Relaxed structures: amorphous SiO2/HfO2 with an oxide layer of 50% Pa and 50% Ti

Each slab has the added oxide between SiO2 below and HfO2 above. Learned potentials melted, quenched and relaxed it. DFT then relaxed only its middle, for up to 12 steps.

A slab (Hf24O114Pa4Si24Ti4), relaxed in r2SCAN:
170
Lattice="10.5 0 0 0 10.5 0 0 0 29" pbc="T T F"
O 7.008 1.477 5.104
O 7.602 4.289 5.137
O 7.91 9.407 5.189
O 3.692 1.853 5.304
O 3.615 4.779 5.405
O 8.846 6.849 5.362
O 2.352 7.379 5.48
O 5.194 10.15 5.508
O 0.074 8.82 5.713
Si 6.789 10.482 5.748
O 2.514 9.981 5.806
Si 7.038 2.917 5.874
Si 9.007 8.393 5.915
Si 7.943 5.652 6.009
Si 3.836 0.393 6.058
Si 3.943 3.288 6.059
Si 2.973 6.073 6.227
Si 1.629 8.667 6.201
O 6.534 6.389 6.322
O 5.534 3.272 6.415
O 8.116 2.613 7.04
O 1.665 5.462 6.978
O 4.109 6.675 7.233
O 2.869 3.189 7.288
O 8.678 5.124 7.373
O 6.96 10.434 7.369
O 8.649 8.45 7.513
O 0.127 3.354 7.592
O 3.984 0.674 7.664
Si 5.672 6.67 7.653
Si 1.584 4.051 7.756
O 1.655 8.47 7.827
Si 9.042 3.619 7.888
O 6.181 8.06 8.349
Si 7.398 9.168 8.289
O 5.913 5.393 8.621
Si 3.427 0.743 9.188
O 2.163 1.739 9.285
O 1.738 4.32 9.349
Si 2.022 8.499 9.403
O 8.841 3.507 9.486
O 7.909 9.565 9.717
O 2.856 9.842 9.684
O 3.071 7.334 9.788
Si 5.942 5.1 10.229
O 4.522 1.256 10.288
Si 1.835 2.986 10.254
O 0.742 8.417 10.408
O 5.623 3.547 10.548
O 8.6 1.334 10.828
Si 9.331 2.759 10.827
O 7.411 5.459 10.809
O 0.429 2.63 10.909
O 4.843 5.947 11.045
Si 8.193 10.32 11.097
Si 3.822 7.178 11.216
Si 4.545 2.575 11.254
O 3.034 3.187 11.306
O 4.708 8.513 11.6
Si 10.482 8.362 11.855
O 9.359 9.543 11.867
O 6.789 10.251 11.898
O 9.735 6.926 12.103
O 9.004 3.5 12.239
Ti 8.067 6.164 12.328
O 2.692 6.944 12.324
O 7.053 7.636 12.396
Si 6.041 8.9 12.416
O 4.86 2.362 12.842
O 0.891 8.761 13.156
O 10.415 1.553 13.592
Si 9.273 2.711 13.673
O 2.767 1.122 13.8
O 7.548 5.189 13.828
O 7.902 1.935 14.037
O 5.793 9.276 13.965
Si 3.82 2.304 14.13
Ti 2.362 7.473 14.068
O 2.972 3.62 14.546
Pa 1.143 0.123 14.649
O 4.072 7.142 14.564
O 9.746 3.895 14.735
O 1.403 6.144 14.81
O 2.448 9.189 15.06
Pa 6.653 0.674 15.209
O 7.628 7.338 15.293
O 4.788 1.84 15.379
Hf 1.274 4.215 15.378
Hf 5.609 7.834 15.496
O 8.131 9.899 15.459
Pa 7.752 5.004 15.884
O 0.885 2.28 16.072
Ti 9.048 8.233 16.137
O 0.051 9.334 16.146
O 6.95 2.997 16.21
O 5.803 5.918 16.3
O 5.375 9.621 16.331
O 9.578 6.382 16.625
O 1.347 4.584 17.396
O 6.707 0.788 17.775
Pa 5.512 2.651 17.927
O 9.412 4.145 17.931
O 8.874 8.545 17.885
O 1.452 0.662 17.971
O 9.434 0.887 18.017
Hf 0.253 2.447 17.975
O 4.18 4.388 18.004
O 6.488 7.852 18.024
O 4.178 0.875 18.087
O 6.807 4.59 18.054
O 0.976 7.673 18.146
O 4.001 7.809 18.062
Ti 0.202 5.944 18.201
Hf 0.189 9.625 18.329
Hf 5.423 6.154 18.415
Hf 5.36 9.613 18.364
O 1.655 2.676 19.441
Hf 2.779 0.81 19.528
Hf 8.09 0.881 19.509
Hf 2.851 4.297 19.546
Hf 2.622 7.735 19.525
O 6.915 2.601 19.592
Hf 8.169 4.335 19.55
O 1.581 5.874 19.643
Hf 7.906 7.922 19.583
O 9.436 6.152 19.706
O 1.649 9.518 19.791
O 6.865 9.681 19.786
O 6.881 6.159 19.897
O 4.173 2.627 19.972
O 9.418 2.59 20.009
O 4.107 6.077 20.018
O 4.124 9.615 20.002
O 9.433 9.618 20.021
O 8.275 4.346 21.647
O 3.026 4.356 21.646
O 3.025 7.864 21.65
O 8.275 0.845 21.652
O 3.025 0.862 21.653
O 8.275 7.849 21.651
O 0.304 0.856 21.849
O 5.554 0.853 21.846
O 0.304 4.353 21.848
O 5.554 4.353 21.842
O 0.302 7.858 21.85
O 5.554 7.856 21.844
Hf 4.439 2.604 22.131
Hf 9.69 2.603 22.134
Hf 4.442 6.105 22.128
Hf 9.692 6.102 22.133
Hf 4.438 9.605 22.135
Hf 9.688 9.605 22.137
Hf 7.024 0.848 23.237
Hf 1.775 0.858 23.24
Hf 7.027 4.348 23.232
Hf 1.78 4.356 23.235
Hf 7.025 7.849 23.235
Hf 1.777 7.859 23.237
O 3.073 2.611 23.608
O 8.319 2.597 23.605
O 3.075 6.108 23.601
O 8.324 6.093 23.605
O 3.07 9.61 23.61
O 8.319 9.594 23.611
O 0.629 2.608 23.665
O 5.878 2.602 23.659
O 0.635 6.107 23.659
O 5.882 6.102 23.656
O 0.628 9.61 23.666
O 5.877 9.601 23.663

A slab (Hf24O114Pa4Si24Ti4), relaxed in r2SCAN:
170
Lattice="10.5 0 0 0 10.5 0 0 0 29" pbc="T T F"
O 9.705 2.914 5.137
O 0.666 5.363 5.055
O 2.442 7.147 5.425
O 4.953 0.424 5.496
O 10.183 0.298 5.564
O 7.594 1.298 5.575
O 0.193 8.203 5.662
O 2.316 9.972 5.662
Si 9.18 1.547 5.914
Si 10.303 4.247 5.871
O 4.221 5.457 5.904
Si 0.956 6.766 5.879
O 5.508 2.968 6.031
O 4.506 8.368 6.124
Si 0.749 9.684 6.127
Si 6.073 1.426 6.178
O 6.653 5.391 6.169
Si 3.874 9.891 6.199
O 9.153 5.271 6.33
Si 3.725 6.947 6.361
Si 5.353 4.503 6.548
O 0.578 3.699 7.192
Si 7.882 5.614 7.174
O 9.308 1.839 7.512
O 0.909 6.389 7.478
O 6.154 0.969 7.744
O 7.91 7.113 7.825
O 0.769 9.697 7.761
O 3.804 10.355 7.763
O 3.369 6.848 7.957
O 5.13 4.514 8.169
Si 10.492 2.656 8.288
O 7.689 4.542 8.395
Si 4.909 0.551 8.713
O 1.204 1.643 8.665
Si 2.011 6.292 8.664
O 2.438 4.696 8.852
Si 0.901 0.087 9.098
O 3.95 2.175 9.186
Si 6.346 4.601 9.335
Si 7.931 6.969 9.471
O 10.034 3.041 9.813
Si 3.124 3.512 9.772
O 9.936 10.407 9.812
O 6.601 6.125 9.948
O 7.946 8.516 9.863
O 1.476 6.969 10.018
O 5.536 10.425 10.015
O 9.337 6.331 10.061
O 2.17 10.266 10.062
O 6.332 3.404 10.402
Si 9 9.421 10.698
O 1.798 3.577 10.902
O 4.022 4.367 10.88
Si 0.055 6.925 10.968
Si 0.382 2.788 11.219
O 10.078 8.414 11.419
Si 2.401 0.566 11.499
Si 6.255 10.314 11.503
O 7.884 10.21 11.571
O 0.929 1.294 11.659
O 3.519 1.713 11.717
Ti 5.183 2.764 11.755
Hf 2.59 5.456 12.058
O 0.687 6.028 12.133
O 5.415 9.073 12.131
O 5.999 1.198 12.28
O 10.082 3.376 12.467
O 2.815 9.815 12.462
O 3.529 7.161 12.593
Si 3.976 8.719 12.826
O 5.49 3.652 13.256
O 2.724 4.39 13.629
O 8.154 6.737 13.625
O 8.774 1.321 14.076
Ti 9.199 3.014 14.077
O 7.653 3.781 14.343
O 4.214 8.948 14.414
Si 6.089 3.287 14.794
O 8.271 9.272 14.894
O 1.749 2.263 15.027
O 4.224 2.621 15.023
Si 2.836 3.489 14.972
O 6.409 1.678 15.207
Pa 8.035 7.113 15.405
Pa 4.476 0.437 15.513
Ti 8.032 0.367 15.522
O 5.824 6.923 15.469
Pa 3.877 6.939 15.721
O 2.1 7.338 15.741
O 9.849 2.99 15.912
O 9.633 5.755 15.946
O 5.881 4.288 16.045
O 2.782 4.57 16.145
O 6.167 9.901 16.142
O 9.854 0.307 16.249
O 2.683 10.341 16.185
Ti 0.602 1.709 16.363
O 7.694 5.915 17.635
Pa 9.624 4.642 17.674
O 4.517 0.555 17.815
O 7.869 0.572 17.769
O 1.05 3.068 17.772
O 4.33 5.851 17.814
O 4.315 8.48 17.803
O 7.997 8.524 17.84
O 7.819 3.333 17.926
O 0.953 0.619 17.98
O 0.994 5.706 17.967
O 0.881 8.616 18.044
O 4.362 3.281 18.081
Hf 6.079 4.532 18.061
Hf 2.695 4.566 18.238
Hf 2.633 9.82 18.228
Hf 6.227 9.84 18.213
Hf 9.676 9.864 18.239
Hf 7.906 1.99 19.436
Hf 0.884 7.149 19.448
Hf 4.39 7.175 19.448
Hf 7.855 7.156 19.399
Hf 4.459 1.904 19.497
Hf 0.915 1.969 19.543
O 9.565 6.071 19.46
O 6.12 6.026 19.6
O 2.723 0.777 19.67
O 6.204 0.776 19.683
O 9.62 0.781 19.664
O 2.689 6.047 19.719
O 9.714 3.303 19.81
O 6.143 8.563 19.837
O 2.559 3.319 19.927
O 6.175 3.307 19.891
O 2.695 8.566 19.898
O 9.605 8.57 19.909
O 0.897 2.178 21.579
O 4.4 2.175 21.575
O 7.898 2.179 21.574
O 0.905 7.428 21.561
O 4.4 7.426 21.572
O 7.899 7.429 21.565
O 0.905 4.703 21.764
O 4.402 4.703 21.765
O 7.902 4.706 21.762
O 0.903 9.958 21.758
O 4.404 9.954 21.771
O 7.901 9.956 21.765
Hf 2.652 8.84 22.05
Hf 9.652 8.844 22.044
Hf 2.653 3.587 22.058
Hf 6.152 3.589 22.053
Hf 9.651 3.591 22.059
Hf 6.153 8.841 22.055
Hf 0.905 6.18 23.148
Hf 0.901 0.923 23.159
Hf 4.403 0.926 23.16
Hf 7.902 0.927 23.158
Hf 4.404 6.174 23.155
Hf 7.903 6.179 23.15
O 2.652 2.22 23.534
O 6.15 2.22 23.529
O 9.645 2.223 23.536
O 2.647 7.472 23.525
O 6.155 7.469 23.527
O 9.653 7.474 23.515
O 2.655 5.029 23.58
O 6.153 5.027 23.578
O 9.654 5.034 23.578
O 2.648 10.277 23.579
O 6.155 10.277 23.586
O 9.654 10.279 23.576

A slab (Hf24O114Pa4Si24Ti4), relaxed in r2SCAN:
170
Lattice="10.5 0 0 0 10.5 0 0 0 30" pbc="T T F"
O 9.567 7.525 5.433
O 6.724 8.22 5.412
O 1.742 6.793 5.889
O 4.538 7.1 5.933
Si 8.147 7.855 6.201
Si 0.199 6.823 6.411
Si 5.357 8.448 6.35
O 7.968 3.675 6.581
O 10.166 5.298 6.661
Si 3.17 6.574 6.661
O 4.016 9.436 6.692
O 6.979 1.038 6.874
O 5.403 3.307 6.862
O 3.407 5.007 6.913
O 7.877 6.436 7.045
O 8.493 9.266 6.983
Si 6.842 2.643 7.209
Si 8.683 5.002 7.267
O 6.141 8.973 7.707
Si 7.304 10.127 7.695
Si 4.506 4.257 7.828
O 0.11 7.643 7.813
O 3.148 7.397 8.066
Si 3.329 9.028 8.14
O 1.824 9.548 8.39
O 5.345 5.358 8.742
O 6.963 2.756 8.819
O 3.683 3.305 8.839
O 8.854 4.557 8.84
Si 0.592 8.653 8.977
O 7.638 0.006 9.221
O 9.391 1.949 9.467
O 4.172 9.455 9.456
O 10.077 9.801 9.46
Si 8.34 3.201 9.652
O 1.475 4.757 9.707
Si 9.011 0.383 9.954
Si 2.838 3.997 10.097
O 9.172 6.953 10.167
Si 5.247 5.726 10.33
O 1.216 7.875 10.268
O 5.186 7.311 10.475
O 3.881 5.024 10.844
Pa 10.196 5.532 10.766
Si 4.607 8.745 10.84
O 8.632 3.771 11.107
O 2.476 2.887 11.213
O 6.523 5.258 11.198
O 8.521 0.033 11.49
O 5.817 9.59 11.523
Si 1.653 8.322 11.788
O 3.294 8.543 11.831
O 1.009 9.764 12.201
Si 7.14 10.183 12.273
O 4.096 1.577 12.622
O 0.601 4.482 12.591
Si 7.31 5.429 12.617
O 0.963 7.138 12.637
Si 2.771 2.529 12.738
O 8.883 5.907 12.75
O 6.676 1.135 12.84
O 1.582 1.627 13.328
O 6.546 6.72 13.3
O 7.108 4.112 13.518
Si 1.045 0.13 13.571
Si 5.308 1.387 13.616
O 7.36 9.208 13.574
O 3.169 3.668 13.855
O 10.073 0.339 14.192
Pa 0.207 5.608 14.166
Si 6.821 7.889 14.346
O 2.029 9.829 14.6
O 4.993 0.172 14.681
O 5.503 2.584 14.723
O 2.048 6.06 14.932
Ti 7.648 3.344 15.097
O 5.391 8.041 15.198
Ti 4.181 4.042 15.344
O 9.145 4.164 15.262
O 7.98 1.392 15.419
O 5.48 5.335 15.415
O 7.918 7.519 15.508
Hf 3.683 9.299 15.458
Si 9.425 0.617 15.649
O 10.445 7.135 16.058
O 9.435 9.608 16.324
O 0.733 4.52 16.544
Si 9.139 8.013 16.459
O 10.329 1.578 16.594
Ti 4.941 6.644 16.613
Pa 5.777 1.231 16.701
O 3.969 2.777 16.707
O 3.338 7.719 16.718
O 6.854 3.37 16.822
O 3.599 5.214 16.91
Hf 1.763 6.247 16.953
O 6.799 10.068 17.124
O 3.901 10.31 17.098
Pa 10.437 3.24 17.954
O 5.788 7.291 18.098
O 8.847 7.825 18.083
O 1.895 2.356 18.421
O 8.536 2.26 18.51
O 1.296 7.487 18.523
O 5.477 2.176 18.618
Hf 3.542 3.621 18.585
O 8.786 4.881 18.699
O 1.92 4.977 18.747
Hf 7.091 3.701 18.948
O 5.296 4.772 18.873
Hf 7.111 9.053 18.933
O 1.795 10.117 18.863
Ti 3.522 9.327 18.994
O 8.837 10.151 18.986
O 5.258 9.966 19.141
Hf 0.034 9.046 19.159
O 3.647 7.704 19.823
O 0.023 2.328 20.102
Hf 1.797 1.262 20.206
Hf 5.321 6.333 20.155
Hf 8.823 6.253 20.236
Hf 8.775 1.213 20.284
O 3.582 2.406 20.302
Hf 1.721 6.31 20.254
O 7.125 7.546 20.271
Hf 5.323 1.149 20.364
O 10.324 7.675 20.522
O 7.042 2.39 20.556
O 7.071 5.081 20.687
O 0.075 5.177 20.748
O 3.541 5.306 20.748
O 7.064 10.344 20.72
O 3.472 10.375 20.692
O 0.113 10.388 20.759
O 1.795 1.046 22.392
O 5.307 1.047 22.389
O 8.8 1.053 22.389
O 1.803 6.295 22.384
O 5.298 6.298 22.386
O 8.799 6.3 22.384
O 1.801 3.766 22.58
O 5.3 3.768 22.576
O 8.8 3.773 22.584
O 1.798 9.018 22.581
O 5.299 9.02 22.586
O 8.799 9.023 22.58
Hf 0.051 4.884 22.867
Hf 3.55 4.884 22.867
Hf 7.049 4.886 22.866
Hf 0.049 10.138 22.873
Hf 3.549 10.132 22.872
Hf 7.049 10.138 22.874
Hf 1.799 2.299 23.975
Hf 5.301 2.3 23.971
Hf 8.799 2.3 23.975
Hf 1.798 7.546 23.97
Hf 5.298 7.547 23.973
Hf 8.798 7.55 23.968
O 0.047 1.004 24.35
O 3.551 1.003 24.341
O 7.053 1.005 24.349
O 0.051 6.254 24.338
O 3.55 6.251 24.342
O 7.048 6.255 24.341
O 0.05 3.447 24.398
O 3.55 3.445 24.397
O 7.047 3.448 24.396
O 0.047 8.695 24.397
O 3.546 8.694 24.4
O 7.049 8.696 24.399

A slab (Hf24O114Pa4Si24Ti4), relaxed in r2SCAN:
170
Lattice="10.5 0 0 0 10.5 0 0 0 29" pbc="T T F"
O 8.241 4.316 5.023
O 0.232 5.026 5.142
O 5.349 4.508 5.155
O 10.277 2.437 5.544
O 2.716 5.594 5.556
O 0.695 7.567 5.612
Si 9.689 3.949 5.728
Si 6.854 4.629 5.838
O 0.072 10.287 5.791
O 8.18 1.117 5.985
Si 1.188 6.043 5.96
O 2.595 9.152 5.971
Si 3.985 4.705 6.081
O 5.634 1.477 6.204
Si 9.772 1.103 6.343
O 3.477 3.138 6.319
O 6.851 6.189 6.347
Si 0.996 9.025 6.279
O 5.046 8.304 6.784
Si 7.044 1.832 6.899
Si 4.295 1.884 7.017
O 6.988 3.467 6.989
Si 3.743 9.258 7.121
O 3.729 0.395 7.334
O 4.532 5.652 7.331
Si 5.669 6.847 7.287
O 9.613 4.097 7.356
O 0.929 5.877 7.571
O 0.747 9.041 7.89
O 9.845 1.242 7.994
O 7.288 1.22 8.396
O 4.702 2.615 8.401
Si 10.188 5.199 8.394
O 3.22 8.6 8.514
O 8.946 6.193 8.678
O 6.398 7.083 8.712
Si 8.711 1.382 9.15
Si 1.741 8.821 9.202
Si 7.634 6.516 9.578
O 8.703 2.888 9.783
O 0.271 4.604 9.786
Si 4.604 2.267 9.982
O 1.503 7.46 10.035
O 1.715 10.101 10.23
O 8.896 0.281 10.316
O 3.03 2.244 10.352
O 7.105 5.304 10.505
O 5.156 0.844 10.563
Si 9.936 3.464 10.649
O 8.094 7.662 10.611
O 0.418 2.206 10.736
O 5.438 3.368 10.766
O 4.493 5.798 10.899
Ti 1.803 1.206 11.149
Si 5.754 4.845 11.302
Pa 2.406 5.976 11.332
Si 8.596 0.312 11.919
O 9.496 4.08 12.039
Si 5.706 0.696 12.086
O 7.255 1.196 12.127
Si 7.782 7.885 12.159
O 2.75 4.213 12.413
O 0.778 6.101 12.437
O 3.388 7.803 12.527
O 8.037 9.41 12.463
O 6.285 7.413 12.584
O 5.261 9.713 12.572
O 9.881 0.656 12.789
O 6.001 4.754 12.893
O 1.9 1.486 13.002
Si 4.934 8.2 13.045
O 8.925 7.207 13.107
O 5.031 1.7 13.158
Ti 9.867 5.149 13.484
O 0.641 8.825 13.839
Hf 2.554 3.275 14.15
O 8.252 4.918 14.32
Si 9.792 7.977 14.316
Hf 0.631 0.418 14.363
O 0.649 4.168 14.409
Si 6.654 4.672 14.39
Ti 2.606 8.409 14.363
O 4.531 7.94 14.609
O 2.838 10.116 14.616
Si 5.541 1.862 14.711
O 6.47 3.148 14.91
O 10.399 6.575 14.854
O 3.026 4.957 15.163
O 8.898 8.963 15.217
O 6.435 0.625 15.279
O 4.048 2.164 15.335
O 5.875 5.619 15.435
O 9.601 1.16 15.494
O 1.461 2.018 15.606
O 2.266 7.504 15.916
Hf 1.167 5.476 16.059
Hf 8.038 0.014 16.287
O 1.077 10.027 16.328
Hf 4.318 6.338 16.418
Pa 2.877 0.727 16.834
Ti 10.299 2.258 16.959
O 0.035 4.067 17.121
O 0.063 6.714 17.304
O 4.747 8.117 17.308
O 2.637 5.612 17.528
O 8.586 1.761 17.645
O 4.831 0.601 17.663
Hf 1.052 8.472 17.758
O 7.233 9.616 17.847
O 3.233 2.527 18.096
O 9.868 9.271 18.237
O 0.861 1.636 18.318
O 4.989 5.693 18.346
O 2.744 9.568 18.27
O 8.061 5.708 18.43
Pa 4.946 9.194 18.984
Pa 10.067 5.693 19.14
Hf 4.991 2.171 19.215
O 1.371 7.085 19.378
O 6.484 3.576 19.477
Hf 3 5.793 19.487
Hf 8.345 9.204 19.511
Hf 8.053 2.186 19.619
Hf 6.545 5.756 19.571
O 6.456 0.879 19.671
Hf 2.05 2.554 19.733
O 1.344 4.383 19.66
O 6.578 7.868 19.658
O 3.758 0.857 20.123
O 3.81 3.841 20.129
O 9.21 3.853 20.094
O 3.991 7.488 20.09
O 9.214 7.456 20.145
O 9.078 0.515 20.158
O 2.57 2.269 21.747
O 7.819 2.263 21.748
O 2.568 5.764 21.747
O 7.818 5.767 21.747
O 2.567 9.263 21.746
O 7.818 9.266 21.748
O 5.097 2.264 21.945
O 10.349 2.264 21.944
O 5.097 5.766 21.943
O 10.347 5.76 21.944
O 5.098 9.265 21.944
O 10.345 9.263 21.944
Hf 3.986 0.514 22.228
Hf 9.234 0.514 22.23
Hf 3.983 4.015 22.23
Hf 9.234 4.012 22.231
Hf 3.983 7.516 22.229
Hf 9.233 7.512 22.23
Hf 1.321 2.264 23.334
Hf 6.571 2.264 23.334
Hf 1.321 5.761 23.334
Hf 6.569 5.765 23.333
Hf 1.32 9.262 23.331
Hf 6.572 9.264 23.335
O 2.618 0.516 23.699
O 7.868 0.517 23.705
O 2.617 4.017 23.706
O 7.865 4.015 23.702
O 2.618 7.514 23.704
O 7.869 7.515 23.706
O 0.176 0.514 23.757
O 5.425 0.514 23.759
O 0.174 4.012 23.76
O 5.424 4.016 23.758
O 0.177 7.512 23.754
O 5.426 7.517 23.757

A slab (Hf24O114Pa4Si24Ti4), relaxed in r2SCAN:
170
Lattice="10.5 0 0 0 10.5 0 0 0 29" pbc="T T F"
O 6.974 1.133 5.048
O 4.211 0.313 5.229
O 9.504 0.503 5.238
O 8.792 3.213 5.238
O 1.548 0.157 5.272
Si 8.408 1.641 5.637
O 10.424 8.464 5.766
Si 5.689 0.572 5.899
Si 2.854 0.858 5.944
O 9.564 5.928 5.886
Si 0.152 10.073 5.932
O 3.076 2.492 6.019
Si 8.686 4.574 6.183
O 7.142 5.053 6.165
O 6.045 9.573 6.393
Si 9.586 7.378 6.663
O 4.683 4.481 6.782
O 8.088 7.968 6.762
O 5.433 1.809 6.935
Si 4.251 2.934 7.081
Si 5.97 5.375 7.228
O 8.391 1.663 7.271
O 5.741 6.997 7.307
Si 6.633 8.383 7.306
O 2.651 0.529 7.555
O 0.504 2.255 7.61
O 0.215 10.229 7.567
O 9.149 4.119 7.677
Si 9.465 2.589 8.073
Si 1.196 0.878 8.188
O 10.138 7.206 8.197
O 3.826 2.789 8.621
O 6.43 4.784 8.664
O 6.766 9.087 8.748
O 9.349 2.441 9.635
O 1.232 0.7 9.781
O 7.122 1.096 9.808
Si 10.2 7.32 9.825
Si 6.645 10.075 10.012
Si 3.506 3.196 10.144
O 2.123 4.002 10.129
Si 6.201 4.58 10.244
O 0.296 8.766 10.23
O 0.484 6.003 10.307
O 5.099 10.156 10.432
Si 8.087 2.144 10.589
O 4.731 4.095 10.629
O 8.824 7.331 10.731
O 2.73 9.165 10.688
O 7.285 3.537 10.837
Si 1.288 9.909 10.794
O 6.226 6.036 10.925
Si 1.219 4.858 11.172
O 3.448 2.007 11.26
O 7.492 9.503 11.265
Si 4.111 9.404 11.44
O 8.799 1.513 11.869
O 0.221 3.776 11.9
O 4.75 8.016 11.928
Si 8.257 8.274 11.928
Si 5.695 6.766 12.242
O 2.153 5.537 12.288
O 1.048 10.469 12.275
O 3.848 10.387 12.736
Si 3.69 1.542 12.789
O 7.136 7.376 12.806
Pa 10.36 2.144 13.173
O 9.177 8.584 13.218
O 4.982 5.88 13.383
O 2.347 1.757 13.736
O 4.819 2.203 13.715
O 10.412 6.073 13.735
O 2.069 7.937 13.692
Ti 1.673 6.139 13.967
O 8.2 2.405 14.111
O 7.244 5.242 14.325
O 10.258 0.496 14.356
Hf 8.635 6.613 14.411
Pa 1.964 9.772 14.556
O 2.704 4.5 14.654
O 6.555 10.321 14.664
Si 5.711 5.426 14.789
O 0.088 3.447 14.968
Ti 9.148 9.593 15.043
Pa 6.825 1.877 15.337
O 3.854 9.26 15.333
O 5.318 4.012 15.486
O 7.909 8.114 15.524
Pa 3.357 2.958 15.61
O 0.164 8.878 15.572
Hf 5.805 8.839 15.749
O 5.394 6.635 15.854
O 1.636 6.387 15.96
O 9.067 5.528 16.134
O 1.924 0.873 16.183
O 8.485 0.292 16.304
O 4.9 1.494 16.27
Si 9.79 4.005 16.254
O 8.616 2.988 16.749
O 0.334 4.481 17.46
O 3.364 4.788 17.525
O 5.886 9.685 17.5
Ti 1.728 6.066 17.628
O 6.795 4.837 17.84
O 3.228 2.272 17.916
O 6.832 7.345 17.932
Ti 1.629 0.988 17.992
O 0.12 2.122 17.987
O 3.299 7.257 17.988
Hf 8.888 1.074 18.107
O 6.816 1.793 18.067
Hf 5.084 6.057 18.059
Hf 8.477 6.147 18.095
O 10.393 7.067 18.087
Hf 4.884 0.881 18.337
O 0.301 10.204 18.369
O 3.039 10.287 18.465
O 8.429 9.894 19.176
Hf 6.891 3.471 19.338
Hf 0.046 3.608 19.42
Hf 3.288 3.674 19.425
O 8.756 4.701 19.43
Hf 10.247 8.578 19.394
Hf 6.761 8.799 19.374
O 1.647 4.873 19.549
Hf 3.449 8.627 19.467
O 5.051 4.71 19.573
O 5.117 7.383 19.817
O 5.157 9.978 19.829
O 1.661 2.22 19.911
O 5.056 2.242 19.865
O 8.672 2.239 19.852
O 8.522 7.44 19.863
O 1.603 7.909 19.934
O 3.354 3.404 21.54
O 6.865 3.401 21.542
O 10.361 3.403 21.543
O 3.357 8.651 21.535
O 6.865 8.651 21.537
O 10.36 8.652 21.536
O 3.356 0.874 21.734
O 6.862 0.874 21.732
O 10.358 0.875 21.737
O 3.36 6.123 21.735
O 6.858 6.122 21.731
O 10.357 6.122 21.735
Hf 1.607 1.99 22.026
Hf 5.109 1.988 22.019
Hf 8.61 1.992 22.024
Hf 1.607 7.237 22.017
Hf 5.11 7.238 22.02
Hf 8.609 7.24 22.017
Hf 3.357 4.652 23.126
Hf 6.858 4.654 23.125
Hf 10.358 4.653 23.128
Hf 3.357 9.899 23.121
Hf 6.86 9.903 23.122
Hf 10.358 9.9 23.123
O 5.109 0.547 23.544
O 1.61 3.356 23.502
O 5.105 3.357 23.49
O 8.613 3.357 23.501
O 1.607 5.799 23.549
O 8.604 5.801 23.549
O 1.611 8.603 23.491
O 5.109 8.606 23.49
O 8.611 8.606 23.493
O 1.607 0.545 23.552
O 8.608 0.549 23.551
O 5.11 5.8 23.552
